Relaxed structures: Fm-3m SrF2(110) on Fm-3m Mg2Sn(110)

4 cells of SrF2(110) on 3 of Mg2Sn(110), with [1-10] along [1-1-2]; the film is strained by +1.1% and +1.1% in the plane and −0.9% along its normal. The learned potential PET-MAD placed the film on the substrate, for up to three pairs of terminations. DFT then relaxed up to 6 Å on each side of the interface, with the rest of the substrate held and the rest of the film rigid, and the same atoms of each slab alone.

The interface (72 F, 60 Mg, 30 Sn and 36 Sr atoms), relaxed in r2SCAN+rVV10:
198
Lattice="4.7641 6.7374 0 -9.5282 6.7374 0 0 0 53.76" pbc="T T F"
Sn -2.38 3.37 6.625
Sn -7.144 10.107 6.625
Sn -2.38 10.107 6.625
Mg 0.003 1.825 6.91
Mg -4.761 4.908 6.911
Mg 0.003 4.908 6.911
Mg -4.761 8.563 6.91
Mg 0.003 8.563 6.91
Mg -4.761 11.646 6.911
Sn -0.001 0 9.12
Mg -2.381 1.732 9.093
Mg -2.379 5.004 9.091
Mg 2.385 5.004 9.091
Sn -4.766 6.738 9.12
Sn -0.001 6.738 9.12
Mg -7.146 8.47 9.093
Mg -2.381 8.47 9.093
Mg -2.379 11.741 9.091
Mg 0 1.684 11.516
Sn -2.382 3.369 11.516
Sn 2.382 3.369 11.516
Mg -4.764 5.053 11.516
Mg 0 5.053 11.516
Mg -4.764 8.422 11.516
Mg 0 8.422 11.516
Sn -2.382 10.106 11.516
Mg -4.764 11.79 11.516
Sn 0 0 13.898
Mg -2.382 1.684 13.898
Mg -7.146 5.053 13.898
Mg -2.382 5.053 13.898
Mg 2.382 5.053 13.898
Sn -4.764 6.737 13.898
Sn 0 6.737 13.898
Mg -7.146 8.422 13.898
Mg -2.382 8.422 13.898
Mg 0 1.684 16.28
Sn -2.382 3.369 16.28
Sn 2.382 3.369 16.28
Mg -4.764 5.053 16.28
Mg 0 5.053 16.28
Mg -4.764 8.422 16.28
Mg 0 8.422 16.28
Sn -2.382 10.106 16.28
Mg -4.764 11.79 16.28
Sn 0 0 18.662
Mg -2.382 1.684 18.662
Mg -7.146 5.053 18.662
Mg -2.382 5.053 18.662
Mg 2.382 5.053 18.662
Sn -4.764 6.737 18.662
Sn 0 6.737 18.662
Mg -7.146 8.422 18.662
Mg -2.382 8.422 18.662
Mg 0 1.684 21.044
Sn -2.382 3.369 21.044
Sn 2.382 3.369 21.044
Mg -4.764 5.053 21.044
Mg 0 5.053 21.044
Mg -4.764 8.422 21.044
Mg 0 8.422 21.044
Sn -2.382 10.106 21.044
Mg -4.764 11.79 21.044
Sn 0 0 23.426
Mg -2.382 1.684 23.426
Mg -7.146 5.053 23.426
Mg -2.382 5.053 23.426
Mg 2.382 5.053 23.426
Sn -4.764 6.737 23.426
Sn 0 6.737 23.426
Mg -7.146 8.422 23.426
Mg -2.382 8.422 23.426
Mg 0.114 8.508 25.75
Mg -0.047 1.663 25.838
Sn 2.317 3.367 25.797
Sn -2.376 3.468 25.846
Mg -0.105 5.104 25.816
Mg -4.897 8.445 25.823
Mg -4.623 11.756 25.784
Sn -2.356 10.052 25.884
Mg -4.78 5.124 25.964
Mg -2.4 7.452 27.211
Mg 2.414 5.655 27.294
Mg -2.34 1.842 28.14
Sn -4.872 6.893 28.276
Sn 0.139 6.93 28.262
Mg -7.123 8.555 28.311
Mg -2.399 11.748 28.332
Sn -4.751 13.425 28.268
Mg -1.266 4.805 29.322
F -1.953 2.999 29.635
F -7.332 9.419 30.107
F -2.327 10.936 30.111
Sr 2.27 5.168 30.747
F -2.338 5.609 30.665
F -0.009 4.312 30.802
Sr -2.362 8.379 30.769
Sr -0.051 1.887 30.924
Sr -4.75 5.019 30.955
F -0.181 9.393 31.065
F 3.638 6.736 31.908
F -3.982 7.076 32.068
F -3.568 9.6 32.603
F -6.103 10.852 32.611
F -6.241 5.853 32.7
F 1.061 5.986 32.733
F -8.243 7.785 32.724
Sr -5.873 8.414 32.718
Sr -3.814 11.995 32.7
F -1.307 2.693 32.818
F -1.231 7.626 32.83
Sr 1.116 8.491 32.849
F -3.594 4.23 32.946
Sr -1.331 5.191 32.872
Sr 2.295 5.146 34.746
Sr -2.512 8.555 34.734
F -7.209 9.369 34.749
F -4.877 12.743 34.746
Sr -0.08 1.79 34.783
F -0.063 4.307 34.802
Sr -4.902 5.177 34.781
F -2.52 6.041 34.844
F -4.877 7.702 34.791
F 2.309 7.661 34.826
F -0.14 9.372 34.792
F -2.546 11.085 34.762
F -1.312 2.653 36.794
F -3.675 4.324 36.795
Sr -1.303 5.172 36.795
F -6.076 6.021 36.794
F 1.07 6.021 36.794
F -8.439 7.693 36.795
F -1.293 7.693 36.795
Sr -6.067 8.541 36.795
Sr 1.079 8.541 36.795
F -3.694 9.39 36.794
F -6.057 11.062 36.795
Sr -3.685 11.91 36.795
Sr -0.112 1.804 38.819
F -0.102 4.324 38.819
Sr -4.876 5.172 38.819
Sr 2.27 5.172 38.819
F -2.503 6.021 38.818
F -4.866 7.693 38.819
F 2.28 7.693 38.819
Sr -2.494 8.541 38.819
F -7.267 9.39 38.818
F -0.121 9.39 38.818
F -2.484 11.062 38.819
F -4.885 12.759 38.818
F -1.312 2.653 40.842
F -3.675 4.324 40.842
Sr -1.303 5.172 40.843
F -6.076 6.021 40.842
F 1.07 6.021 40.842
F -8.439 7.693 40.842
F -1.293 7.693 40.842
Sr -6.067 8.541 40.843
Sr 1.079 8.541 40.843
F -3.694 9.39 40.842
F -6.057 11.062 40.842
Sr -3.685 11.91 40.843
Sr -0.111 1.803 42.842
Sr -4.875 5.172 42.842
Sr 2.271 5.172 42.842
Sr -2.493 8.541 42.842
F -0.102 4.326 42.878
F -2.497 6.017 42.879
F -4.866 7.694 42.878
F 2.28 7.694 42.878
F -7.261 9.386 42.879
F -0.115 9.386 42.879
F -2.484 11.063 42.878
F -4.879 12.755 42.879
F -1.314 2.653 44.863
F -3.67 4.322 44.862
F -6.078 6.022 44.863
F 1.068 6.022 44.863
F -8.434 7.69 44.862
F -1.288 7.69 44.862
F -3.696 9.391 44.863
F -6.052 11.059 44.862
Sr -1.303 5.17 44.956
Sr -6.067 8.539 44.956
Sr 1.079 8.539 44.956
Sr -3.685 11.908 44.956
Sr -0.111 1.801 46.747
Sr -4.875 5.17 46.747
Sr 2.271 5.169 46.747
Sr -2.493 8.538 46.747
F -0.019 4.266 46.879
F -2.577 6.073 46.88
F -4.783 7.635 46.879
F 2.363 7.635 46.879
F -7.341 9.442 46.88
F -0.195 9.442 46.88
F -2.401 11.004 46.879
F -4.959 12.81 46.88

The strained slab of Fm-3m SrF2(110) alone (72 F and 36 Sr atoms), relaxed in r2SCAN+rVV10:
108
Lattice="4.7641 6.7374 0 -9.5282 6.7374 0 0 0 30.24" pbc="T T F"
F -0.003 4.365 7.06
F -2.561 6.172 7.058
F -4.767 7.734 7.06
F 2.379 7.734 7.06
F -7.326 9.541 7.058
F -0.179 9.541 7.058
F -2.385 11.103 7.06
F -4.944 12.91 7.058
Sr -0.095 1.9 7.191
Sr -4.859 5.269 7.191
Sr 2.287 5.269 7.191
Sr -2.477 8.637 7.191
Sr -1.287 5.27 8.983
Sr -6.051 8.639 8.983
Sr 1.095 8.639 8.983
Sr -3.669 12.007 8.983
F -1.298 2.752 9.076
F -3.654 4.42 9.076
F -6.062 6.121 9.076
F 1.084 6.121 9.076
F -8.418 7.789 9.076
F -1.272 7.789 9.076
F -3.68 9.49 9.076
F -6.036 11.158 9.076
Sr -0.096 1.902 11.095
F -0.088 4.426 11.061
Sr -4.86 5.271 11.095
Sr 2.286 5.271 11.095
F -2.482 6.117 11.061
F -4.852 7.794 11.061
F 2.294 7.794 11.061
Sr -2.478 8.639 11.095
F -7.246 9.486 11.061
F -0.1 9.486 11.061
F -2.47 11.163 11.061
F -4.864 12.854 11.061
F -1.296 2.752 13.096
F -3.659 4.424 13.097
Sr -1.287 5.272 13.097
F -6.06 6.121 13.096
F 1.086 6.121 13.096
F -8.423 7.792 13.097
F -1.277 7.792 13.097
Sr -6.051 8.64 13.097
Sr 1.095 8.64 13.097
F -3.678 9.489 13.096
F -6.041 11.161 13.097
Sr -3.669 12.009 13.097
Sr -0.096 1.903 15.12
F -0.086 4.424 15.12
Sr -4.86 5.272 15.12
Sr 2.286 5.272 15.12
F -2.487 6.121 15.12
F -4.85 7.792 15.12
F 2.296 7.792 15.12
Sr -2.478 8.64 15.12
F -7.251 9.489 15.12
F -0.105 9.489 15.12
F -2.468 11.161 15.12
F -4.869 12.858 15.12
F -1.296 2.752 17.143
F -3.659 4.424 17.144
Sr -1.287 5.272 17.144
F -6.06 6.121 17.143
F 1.086 6.121 17.143
F -8.423 7.792 17.144
F -1.277 7.792 17.144
Sr -6.051 8.64 17.144
Sr 1.095 8.64 17.144
F -3.678 9.489 17.143
F -6.041 11.161 17.144
Sr -3.669 12.009 17.144
Sr -0.096 1.903 19.144
Sr -4.86 5.271 19.144
Sr 2.286 5.271 19.144
Sr -2.478 8.64 19.144
F -0.086 4.425 19.18
F -2.481 6.116 19.18
F -4.85 7.794 19.18
F 2.296 7.794 19.18
F -7.245 9.485 19.18
F -0.099 9.485 19.18
F -2.468 11.162 19.18
F -4.863 12.854 19.18
F -1.298 2.752 21.165
F -3.655 4.421 21.164
F -6.063 6.121 21.165
F 1.083 6.121 21.165
F -8.419 7.789 21.164
F -1.273 7.789 21.164
F -3.68 9.49 21.165
F -6.037 11.158 21.164
Sr -1.287 5.27 21.257
Sr -6.051 8.638 21.257
Sr 1.095 8.638 21.257
Sr -3.669 12.007 21.257
Sr -0.095 1.9 23.049
Sr -4.859 5.269 23.049
Sr 2.287 5.269 23.049
Sr -2.477 8.637 23.049
F -0.003 4.365 23.18
F -2.561 6.172 23.182
F -4.767 7.734 23.18
F 2.379 7.734 23.18
F -7.325 9.541 23.182
F -0.179 9.541 23.182
F -2.385 11.103 23.18
F -4.943 12.91 23.182
